Relaxed structures: P4/mbm V3B2(100) on I-42d CdSnP2(100)

4 cells of V3B2(100) on 1 of CdSnP2(100), with [001] along [010]; the film is strained by +1.5% and −1.6% in the plane and +0.2% along its normal. The learned potential PET-MAD placed the film on the substrate, for up to three pairs of terminations. DFT then relaxed up to 6 Å on each side of the interface, with the rest of the substrate held and the rest of the film rigid, and the same atoms of each slab alone.

The interface (32 B, 16 Cd, 32 P, 16 Sn and 48 V atoms), relaxed in r2SCAN+rVV10:
144
Lattice="5.9115 0 0 0 11.5636 0 0 0 48" pbc="T T F"
P 3.879 8.161 6.772
P 2.323 9.686 6.85
Sn 3.438 0.091 8.232
Sn 0.063 8.886 8.241
Cd 3.311 6.327 8.451
Cd 5.4 2.183 8.645
P 1.642 1.321 9.64
P 4.406 4.334 9.669
P 1.308 7.211 9.698
P 4.55 10.14 9.907
Sn 2.901 2.884 11.167
Sn 5.895 5.75 11.204
Cd 2.915 8.645 11.179
Cd 0.101 0.061 11.276
P 1.478 4.336 12.632
P 4.387 1.445 12.678
P 4.48 7.227 12.678
P 1.478 10.118 12.725
Sn 2.956 0 14.156
Cd 0 2.891 14.156
Cd 2.956 5.782 14.156
Sn 0 8.673 14.156
P 1.524 1.445 15.634
P 1.431 7.227 15.634
P 4.434 10.118 15.588
P 4.434 4.336 15.681
Cd 0 0 17.112
Sn 2.956 2.891 17.112
Sn 0 5.782 17.112
Cd 2.956 8.673 17.112
P 1.478 4.336 18.544
P 4.387 1.445 18.59
P 4.48 7.227 18.59
P 1.478 10.118 18.636
Sn 2.956 0 20.068
Cd 0 2.891 20.068
Cd 2.956 5.782 20.068
Sn 0 8.673 20.068
P 1.524 1.445 21.546
P 1.431 7.227 21.546
P 4.434 10.118 21.499
P 4.434 4.336 21.592
Cd 0 0 23.024
Sn 2.956 2.891 23.024
Sn 0 5.782 23.024
Cd 2.956 8.673 23.024
P 4.387 1.445 24.501
P 1.478 4.336 24.455
P 4.48 7.227 24.501
P 1.478 10.118 24.548
Sn 2.982 0.002 25.973
Cd 5.847 2.898 25.98
Cd 2.992 5.79 25.985
Sn 5.89 8.671 25.977
P 1.521 1.459 27.391
P 1.445 7.251 27.434
P 4.541 10.21 27.451
P 4.519 4.414 27.569
Sn 2.549 3.344 28.674
Cd 2.607 9.095 28.69
Sn 0.398 5.59 29.032
Cd 0.47 11.37 28.994
P 4.332 1.401 30.412
P 4.31 7.26 30.412
V 4.333 3.924 30.843
V 1.358 3.998 30.945
V 4.34 9.74 30.864
V 1.332 9.765 31.014
B 2.802 2.36 31.281
B 5.819 2.398 31.259
B 2.788 8.194 31.282
B 5.805 8.196 31.312
V 2.803 0.075 31.752
V 5.802 0.075 31.793
V 2.835 5.883 31.752
V 5.79 5.883 31.766
B 2.852 3.662 32.475
B 5.765 3.657 32.498
B 2.854 9.449 32.511
B 5.756 9.441 32.542
V 1.354 1.947 32.838
V 4.313 1.969 32.89
V 1.352 7.731 32.863
V 4.305 7.744 32.884
V 1.351 4.861 33.652
V 4.303 4.855 33.665
V 1.354 10.636 33.669
V 4.305 10.644 33.676
B 2.83 0.726 34.03
B 5.787 0.73 34.042
B 2.83 6.507 34.035
B 5.78 6.507 34.039
V 2.829 2.99 34.681
V 5.784 2.99 34.694
V 2.827 8.771 34.701
V 5.781 8.767 34.705
B 2.826 5.231 35.309
B 5.788 5.232 35.308
B 2.826 11.02 35.316
B 5.786 11.018 35.318
V 1.351 1.126 35.693
V 4.307 1.122 35.694
V 1.351 6.905 35.694
V 4.306 6.899 35.695
V 1.351 4.012 36.521
V 4.306 4.012 36.521
V 1.351 9.794 36.521
V 4.306 9.794 36.521
B 2.828 2.348 36.907
B 5.784 2.348 36.907
B 2.828 8.129 36.907
B 5.784 8.129 36.907
V 2.828 0.099 37.516
V 5.784 0.099 37.516
V 2.828 5.881 37.516
V 5.784 5.881 37.516
B 2.828 3.623 38.185
B 5.784 3.623 38.185
B 2.828 9.405 38.185
B 5.784 9.405 38.185
V 1.35 1.977 38.557
V 4.306 1.977 38.557
V 1.35 7.759 38.557
V 4.306 7.759 38.557
V 1.349 4.852 39.337
V 4.305 4.852 39.337
V 1.349 10.634 39.337
V 4.305 10.634 39.337
B 2.829 0.791 39.705
B 5.784 0.791 39.705
B 2.829 6.573 39.705
B 5.784 6.573 39.705
V 2.829 3.003 40.494
V 5.785 3.003 40.494
V 2.829 8.785 40.494
V 5.785 8.785 40.494
B 2.828 5.307 40.88
B 5.783 5.307 40.88
B 2.828 11.088 40.88
B 5.783 11.088 40.88
V 1.35 0.994 41.264
V 4.306 0.994 41.264
V 1.35 6.776 41.264
V 4.306 6.776 41.264

The slab of I-42d CdSnP2(100) alone (16 Cd, 32 P and 16 Sn atoms), relaxed in r2SCAN+rVV10:
64
Lattice="5.9115 0 0 0 11.5636 0 0 0 38.4" pbc="T T F"
P 3.879 8.161 7.382
P 2.323 9.686 7.46
Sn 3.438 0.091 8.842
Sn 0.063 8.886 8.851
Cd 3.311 6.327 9.061
Cd 5.4 2.183 9.255
P 1.642 1.321 10.25
P 4.406 4.334 10.279
P 1.308 7.211 10.308
P 4.55 10.14 10.517
Sn 2.901 2.884 11.777
Sn 5.895 5.75 11.814
Cd 2.915 8.645 11.789
Cd 0.101 0.061 11.886
P 1.478 4.336 13.242
P 4.387 1.445 13.289
P 4.48 7.227 13.289
P 1.478 10.118 13.335
Sn 2.956 0 14.766
Cd 0 2.891 14.766
Cd 2.956 5.782 14.766
Sn 0 8.673 14.766
P 1.524 1.445 16.244
P 1.431 7.227 16.244
P 4.434 10.118 16.198
P 4.434 4.336 16.291
Cd 0 0 17.722
Sn 2.956 2.891 17.722
Sn 0 5.782 17.722
Cd 2.956 8.673 17.722
P 4.387 1.445 19.2
P 1.478 4.336 19.154
P 4.48 7.227 19.2
P 1.478 10.118 19.247
Sn 2.956 0 20.678
Cd 0 2.891 20.678
Cd 2.956 5.782 20.678
Sn 0 8.673 20.678
P 4.434 10.118 22.109
P 1.524 1.445 22.156
P 4.434 4.336 22.202
P 1.431 7.227 22.156
Cd 0 0 23.634
Sn 2.956 2.891 23.634
Sn 0 5.782 23.634
Cd 2.956 8.673 23.634
P 4.387 1.445 25.111
P 1.478 4.336 25.065
P 4.48 7.227 25.111
P 1.478 10.118 25.158
Cd 2.837 5.867 26.519
Cd 0.038 2.87 26.619
Sn 0.05 8.678 26.625
Sn 2.976 11.516 26.593
P 4.304 4.366 27.877
P 1.636 1.423 28.078
P 4.462 10.116 28.139
P 1.32 7.128 28.158
Cd 3.473 7.961 29.186
Cd 5.538 0.571 29.335
Sn 2.882 3.098 29.526
Sn 5.437 5.867 29.542
P 0.647 3.906 30.947
P 4.96 2.379 31.021

The strained slab of P4/mbm V3B2(100) alone (32 B and 48 V atoms), relaxed in r2SCAN+rVV10:
80
Lattice="5.9115 0 0 0 11.5636 0 0 0 24" pbc="T T F"
V 1.363 3.928 6.837
V 4.319 3.928 6.837
V 1.364 9.71 6.837
V 4.319 9.71 6.837
B 2.841 2.446 7.212
B 5.797 2.446 7.212
B 2.841 8.227 7.212
B 5.797 8.227 7.212
V 2.841 0.1 7.617
V 5.797 0.1 7.617
V 2.841 5.882 7.617
V 5.797 5.882 7.617
B 2.841 3.697 8.412
B 5.797 3.698 8.412
B 2.841 9.479 8.412
B 5.797 9.479 8.412
V 1.364 1.95 8.748
V 4.319 1.95 8.748
V 1.364 7.731 8.748
V 4.319 7.731 8.748
V 1.364 4.874 9.551
V 4.319 4.874 9.551
V 1.364 10.655 9.551
V 4.319 10.655 9.551
B 2.841 0.732 9.921
B 5.797 0.732 9.921
B 2.841 6.514 9.921
B 5.797 6.514 9.921
V 2.841 2.992 10.578
V 5.797 2.992 10.578
V 2.841 8.774 10.578
V 5.797 8.774 10.578
B 2.841 5.244 11.199
B 5.797 5.244 11.199
B 2.841 11.025 11.199
B 5.797 11.025 11.199
V 1.363 1.133 11.583
V 4.319 1.133 11.583
V 1.363 6.914 11.583
V 4.319 6.914 11.583
V 1.364 4.02 12.408
V 4.319 4.02 12.408
V 1.364 9.802 12.408
V 4.319 9.802 12.408
B 2.841 2.355 12.795
B 5.797 2.355 12.795
B 2.841 8.137 12.795
B 5.797 8.137 12.795
V 2.841 0.106 13.404
V 5.797 0.106 13.404
V 2.841 5.888 13.404
V 5.797 5.888 13.404
B 2.841 3.631 14.072
B 5.797 3.631 14.072
B 2.841 9.413 14.072
B 5.797 9.413 14.072
V 1.363 1.985 14.445
V 4.319 1.985 14.445
V 1.363 7.766 14.445
V 4.319 7.766 14.445
V 1.363 4.86 15.224
V 4.318 4.86 15.224
V 1.363 10.641 15.224
V 4.318 10.641 15.224
B 2.842 0.799 15.592
B 5.798 0.799 15.592
B 2.842 6.581 15.592
B 5.798 6.581 15.592
V 2.842 3.011 16.381
V 5.798 3.011 16.381
V 2.842 8.792 16.381
V 5.798 8.792 16.381
B 2.841 5.314 16.768
B 5.796 5.314 16.768
B 2.841 11.096 16.768
B 5.796 11.096 16.768
V 1.363 1.001 17.151
V 4.319 1.001 17.151
V 1.363 6.783 17.151
V 4.319 6.783 17.151

The interface (32 B, 16 Cd, 32 P, 16 Sn and 48 V atoms), relaxed in r2SCAN+rVV10:
144
Lattice="5.9115 0 0 0 11.5636 0 0 0 48" pbc="T T F"
P 3.879 8.161 6.891
P 2.323 9.686 6.97
Sn 3.438 0.091 8.351
Sn 0.063 8.886 8.36
Cd 3.311 6.327 8.57
Cd 5.4 2.183 8.764
P 1.642 1.321 9.759
P 4.406 4.334 9.788
P 1.308 7.211 9.817
P 4.55 10.14 10.026
Sn 2.901 2.884 11.286
Sn 5.895 5.75 11.323
Cd 2.915 8.645 11.299
Cd 0.101 0.061 11.395
P 4.387 1.445 12.798
P 1.478 4.336 12.751
P 4.48 7.227 12.798
P 1.478 10.118 12.844
Sn 2.956 0 14.275
Cd 0 2.891 14.275
Cd 2.956 5.782 14.275
Sn 0 8.673 14.275
P 4.434 10.118 15.707
P 1.524 1.445 15.753
P 4.434 4.336 15.8
P 1.431 7.227 15.753
Cd 0 0 17.231
Sn 2.956 2.891 17.231
Sn 0 5.782 17.231
Cd 2.956 8.673 17.231
P 4.387 1.445 18.709
P 1.478 4.336 18.663
P 4.48 7.227 18.709
P 1.478 10.118 18.756
Sn 2.956 0 20.187
Cd 0 2.891 20.187
Cd 2.956 5.782 20.187
Sn 0 8.673 20.187
P 4.434 10.118 21.618
P 1.524 1.445 21.665
P 4.434 4.336 21.711
P 1.431 7.227 21.665
Cd 0 0 23.143
Sn 2.956 2.891 23.143
Sn 0 5.782 23.143
Cd 2.956 8.673 23.143
P 4.387 1.445 24.621
P 1.478 4.336 24.574
P 4.48 7.227 24.621
P 1.478 10.118 24.667
Cd 5.803 2.975 26.024
Cd 2.997 5.767 26.022
Sn 3.013 11.482 26.143
Sn 0.041 8.686 26.151
P 1.318 1.301 27.32
P 1.332 7.026 27.492
P 4.305 4.294 27.813
P 4.517 10.113 27.773
Sn 2.471 2.967 28.804
Cd 2.838 8.405 28.903
Cd 5.685 0.676 29.287
P 5.744 3.401 29.331
Sn 5.691 6.784 29.555
P 2.716 0.474 30.187
V 4.178 4.689 30.442
V 4.197 10.18 30.507
V 1.249 4.667 30.585
V 1.257 10.153 30.636
B 4.123 6.743 31.341
B 1.216 0.9 31.353
B 4.201 0.882 31.36
B 1.243 6.773 31.362
V 2.703 2.59 31.61
V 5.639 2.605 31.609
V 5.667 8.483 31.731
V 2.7 8.485 31.754
V 2.692 5.522 32.421
V 5.647 5.507 32.435
V 5.661 11.27 32.426
V 2.707 11.284 32.5
B 4.171 3.862 32.734
B 1.217 3.852 32.757
B 4.182 9.661 32.837
B 1.227 9.654 32.857
V 1.226 1.63 33.441
V 4.185 1.634 33.442
V 4.176 7.423 33.449
V 1.217 7.417 33.469
B 1.217 5.146 34.077
B 4.176 5.144 34.071
B 1.219 10.941 34.11
B 4.189 10.936 34.108
V 2.701 3.48 34.464
V 5.654 3.49 34.457
V 2.703 9.278 34.507
V 5.657 9.279 34.508
V 2.702 0.602 35.28
V 5.657 0.6 35.275
V 2.698 6.365 35.272
V 5.654 6.368 35.272
B 1.222 2.266 35.658
B 4.178 2.266 35.66
B 1.222 8.04 35.67
B 4.178 8.037 35.666
V 1.223 4.509 36.305
V 4.178 4.509 36.305
V 1.223 10.291 36.305
V 4.178 10.291 36.305
B 1.222 0.978 36.924
B 4.178 0.978 36.924
B 1.222 6.76 36.924
B 4.178 6.76 36.924
V 2.7 2.659 37.322
V 5.655 2.659 37.322
V 2.7 8.441 37.322
V 5.655 8.441 37.322
V 2.7 5.524 38.105
V 5.656 5.524 38.105
V 2.7 11.305 38.105
V 5.656 11.305 38.105
B 1.222 3.869 38.562
B 4.178 3.869 38.562
B 1.222 9.651 38.562
B 4.178 9.651 38.562
V 1.222 1.624 39.101
V 4.178 1.624 39.101
V 1.222 7.406 39.101
V 4.178 7.406 39.101
B 1.223 5.203 39.786
B 4.178 5.203 39.786
B 1.223 10.985 39.786
B 4.178 10.985 39.786
V 2.7 3.521 40.217
V 5.655 3.521 40.217
V 2.7 9.303 40.217
V 5.655 9.303 40.217
V 2.701 0.715 40.898
V 5.656 0.715 40.898
V 2.701 6.497 40.898
V 5.656 6.497 40.898
B 1.222 2.217 41.135
B 4.178 2.217 41.135
B 1.222 7.999 41.135
B 4.178 7.999 41.135

The strained slab of P4/mbm V3B2(100) alone (32 B and 48 V atoms), relaxed in r2SCAN+rVV10:
80
Lattice="5.9115 0 0 0 11.5636 0 0 0 24" pbc="T T F"
V 1.214 4.619 6.763
V 4.17 4.619 6.763
V 1.214 10.4 6.763
V 4.17 10.4 6.763
B 1.214 0.966 7.432
B 4.17 0.966 7.432
B 1.214 6.748 7.432
B 4.17 6.748 7.432
V 2.692 2.618 7.726
V 5.647 2.618 7.726
V 2.692 8.4 7.726
V 5.647 8.4 7.726
V 2.692 5.496 8.497
V 5.647 5.496 8.497
V 2.692 11.278 8.497
V 5.647 11.278 8.497
B 1.214 3.848 8.885
B 4.17 3.848 8.885
B 1.214 9.63 8.885
B 4.17 9.63 8.885
V 1.214 1.636 9.549
V 4.169 1.636 9.549
V 1.214 7.417 9.549
V 4.169 7.417 9.549
B 1.214 5.144 10.18
B 4.17 5.144 10.18
B 1.214 10.926 10.18
B 4.17 10.926 10.18
V 2.692 3.483 10.567
V 5.647 3.483 10.567
V 2.692 9.264 10.567
V 5.647 9.264 10.567
V 2.692 0.582 11.36
V 5.647 0.582 11.36
V 2.692 6.364 11.36
V 5.647 6.364 11.36
B 1.214 2.252 11.756
B 4.169 2.252 11.756
B 1.214 8.034 11.756
B 4.169 8.034 11.756
V 1.214 4.498 12.396
V 4.17 4.498 12.396
V 1.214 10.279 12.396
V 4.17 10.279 12.396
B 1.214 0.966 13.015
B 4.169 0.966 13.015
B 1.214 6.748 13.015
B 4.169 6.748 13.015
V 2.691 2.647 13.413
V 5.647 2.647 13.413
V 2.691 8.429 13.413
V 5.647 8.429 13.413
V 2.692 5.512 14.195
V 5.647 5.512 14.195
V 2.692 11.294 14.195
V 5.647 11.294 14.195
B 1.213 3.858 14.653
B 4.169 3.858 14.653
B 1.213 9.64 14.653
B 4.169 9.64 14.653
V 1.213 1.612 15.191
V 4.169 1.612 15.191
V 1.213 7.394 15.191
V 4.169 7.394 15.191
B 1.214 5.192 15.876
B 4.17 5.192 15.876
B 1.214 10.974 15.876
B 4.17 10.974 15.876
V 2.691 3.509 16.307
V 5.647 3.509 16.307
V 2.691 9.291 16.307
V 5.647 9.291 16.307
V 2.692 0.703 16.988
V 5.648 0.703 16.988
V 2.692 6.485 16.988
V 5.648 6.485 16.988
B 1.214 2.206 17.226
B 4.169 2.206 17.226
B 1.214 7.988 17.226
B 4.169 7.988 17.226

The interface (32 B, 16 Cd, 32 P, 16 Sn and 48 V atoms), relaxed in r2SCAN+rVV10:
144
Lattice="5.9115 0 0 0 11.5636 0 0 0 48" pbc="T T F"
P 3.879 8.161 6.674
P 2.323 9.686 6.753
Sn 3.438 0.091 8.134
Sn 0.063 8.886 8.143
Cd 3.311 6.327 8.353
Cd 5.4 2.183 8.547
P 1.642 1.321 9.542
P 4.406 4.334 9.571
P 1.308 7.211 9.6
P 4.55 10.14 9.809
Sn 2.901 2.884 11.069
Sn 5.895 5.75 11.106
Cd 2.915 8.645 11.081
Cd 0.101 0.061 11.178
P 1.478 4.336 12.534
P 4.387 1.445 12.581
P 4.48 7.227 12.581
P 1.478 10.118 12.627
Sn 2.956 0 14.058
Cd 0 2.891 14.058
Cd 2.956 5.782 14.058
Sn 0 8.673 14.058
P 1.524 1.445 15.536
P 1.431 7.227 15.536
P 4.434 10.118 15.49
P 4.434 4.336 15.583
Cd 0 0 17.014
Sn 2.956 2.891 17.014
Sn 0 5.782 17.014
Cd 2.956 8.673 17.014
P 1.478 4.336 18.445
P 4.387 1.445 18.492
P 4.48 7.227 18.492
P 1.478 10.118 18.538
Sn 2.956 0 19.97
Cd 0 2.891 19.97
Cd 2.956 5.782 19.97
Sn 0 8.673 19.97
P 1.524 1.445 21.448
P 1.431 7.227 21.448
P 4.434 10.118 21.401
P 4.434 4.336 21.494
Cd 0 0 22.926
Sn 2.956 2.891 22.926
Sn 0 5.782 22.926
Cd 2.956 8.673 22.926
P 4.387 1.445 24.403
P 1.478 4.336 24.357
P 4.48 7.227 24.403
P 1.478 10.118 24.45
Sn 3.005 11.534 25.828
Cd 0.028 2.891 25.938
Cd 2.808 5.87 25.93
Sn 0.009 8.651 25.865
P 4.397 4.456 27.324
P 4.516 10.145 27.306
P 1.546 1.268 27.372
P 1.162 7.191 27.563
Cd 2.98 8.625 28.648
Sn 3.279 2.639 28.671
Cd 0.837 10.673 28.728
Sn 5.037 6.223 29.121
P 1.375 4.477 29.571
P 5.706 0.832 30.4
B 2.835 4.163 30.834
B 5.769 4.164 30.787
B 5.722 9.839 30.829
B 2.84 9.876 30.806
V 1.322 2.55 31.131
V 1.32 8.345 31.078
V 4.309 8.275 31.099
V 4.29 2.516 31.157
V 1.36 11.198 31.829
V 4.329 5.426 31.864
V 1.38 5.455 31.859
V 4.267 11.174 31.859
B 2.819 1.302 32.272
B 5.773 1.306 32.333
B 2.829 7.091 32.251
B 5.801 7.102 32.281
V 2.821 3.531 32.913
V 5.783 3.539 32.893
V 2.814 9.281 32.896
V 5.791 9.304 32.905
B 2.841 5.788 33.491
B 5.789 5.789 33.489
B 5.78 11.541 33.508
B 2.817 11.551 33.494
V 4.293 1.647 33.941
V 1.352 1.657 33.928
V 1.356 7.44 33.929
V 4.309 7.438 33.925
V 1.353 4.572 34.694
V 4.305 4.57 34.713
V 1.351 10.346 34.711
V 4.299 10.339 34.71
B 2.826 2.89 35.113
B 5.783 2.892 35.108
B 2.829 8.671 35.112
B 5.782 8.67 35.112
V 2.824 0.628 35.735
V 5.782 0.629 35.734
V 2.829 6.412 35.73
V 5.788 6.412 35.731
B 2.827 4.168 36.374
B 5.783 4.168 36.374
B 2.827 9.95 36.374
B 5.783 9.95 36.374
V 1.349 2.499 36.758
V 4.305 2.499 36.758
V 1.349 8.281 36.758
V 4.305 8.281 36.758
V 1.35 5.392 37.559
V 4.306 5.392 37.559
V 1.35 11.174 37.559
V 4.306 11.174 37.559
B 2.828 1.271 37.956
B 5.783 1.271 37.956
B 2.828 7.053 37.956
B 5.783 7.053 37.956
V 2.828 3.537 38.577
V 5.784 3.537 38.577
V 2.828 9.319 38.577
V 5.784 9.319 38.577
B 2.827 5.742 39.256
B 5.783 5.742 39.256
B 2.827 11.524 39.256
B 5.783 11.524 39.256
V 1.35 1.614 39.627
V 4.306 1.614 39.627
V 1.35 7.396 39.627
V 4.306 7.396 39.627
V 1.352 4.512 40.393
V 4.307 4.512 40.393
V 1.352 10.294 40.393
V 4.307 10.294 40.393
B 2.828 2.9 40.675
B 5.784 2.9 40.675
B 2.828 8.681 40.675
B 5.784 8.681 40.675
V 2.828 0.829 41.36
V 5.784 0.829 41.36
V 2.828 6.611 41.36
V 5.784 6.611 41.36

The strained slab of P4/mbm V3B2(100) alone (32 B and 48 V atoms), relaxed in r2SCAN+rVV10:
80
Lattice="5.9115 0 0 0 11.5636 0 0 0 24" pbc="T T F"
B 2.827 4.152 6.742
B 5.783 4.152 6.742
B 2.827 9.933 6.742
B 5.783 9.933 6.742
V 1.349 2.641 7.01
V 4.305 2.641 7.01
V 1.349 8.423 7.01
V 4.305 8.423 7.01
V 1.349 5.422 7.673
V 4.305 5.422 7.673
V 1.349 11.204 7.673
V 4.305 11.204 7.673
B 2.827 1.328 8.112
B 5.783 1.328 8.112
B 2.827 7.109 8.112
B 5.783 7.109 8.112
V 2.827 3.516 8.794
V 5.783 3.516 8.794
V 2.827 9.298 8.794
V 5.783 9.298 8.794
B 2.827 0.005 9.334
B 5.783 0.005 9.334
B 2.827 5.787 9.334
B 5.783 5.787 9.334
V 1.349 1.647 9.798
V 4.305 1.647 9.798
V 1.349 7.428 9.798
V 4.305 7.428 9.798
V 1.349 4.575 10.569
V 4.305 4.575 10.569
V 1.349 10.357 10.569
V 4.305 10.357 10.569
B 2.827 2.886 10.983
B 5.783 2.886 10.983
B 2.827 8.667 10.983
B 5.783 8.667 10.983
V 2.827 0.628 11.601
V 5.783 0.628 11.601
V 2.827 6.41 11.601
V 5.783 6.41 11.601
B 2.827 4.171 12.24
B 5.783 4.171 12.24
B 2.827 9.953 12.24
B 5.783 9.953 12.24
V 1.349 2.501 12.624
V 4.305 2.501 12.624
V 1.349 8.283 12.624
V 4.305 8.283 12.624
V 1.35 5.395 13.425
V 4.306 5.395 13.425
V 1.35 11.176 13.425
V 4.306 11.176 13.425
B 2.828 1.273 13.822
B 5.783 1.273 13.822
B 2.828 7.055 13.822
B 5.783 7.055 13.822
V 2.828 3.539 14.443
V 5.784 3.539 14.443
V 2.828 9.321 14.443
V 5.784 9.321 14.443
B 2.827 5.744 15.122
B 5.783 5.744 15.122
B 2.827 11.526 15.122
B 5.783 11.526 15.122
V 1.35 1.617 15.493
V 4.306 1.617 15.493
V 1.35 7.398 15.493
V 4.306 7.398 15.493
V 1.352 4.514 16.259
V 4.307 4.514 16.259
V 1.352 10.296 16.259
V 4.307 10.296 16.259
B 2.828 2.902 16.541
B 5.784 2.902 16.541
B 2.828 8.684 16.541
B 5.784 8.684 16.541
V 2.828 0.831 17.226
V 5.783 0.831 17.226
V 2.828 6.613 17.226
V 5.783 6.613 17.226
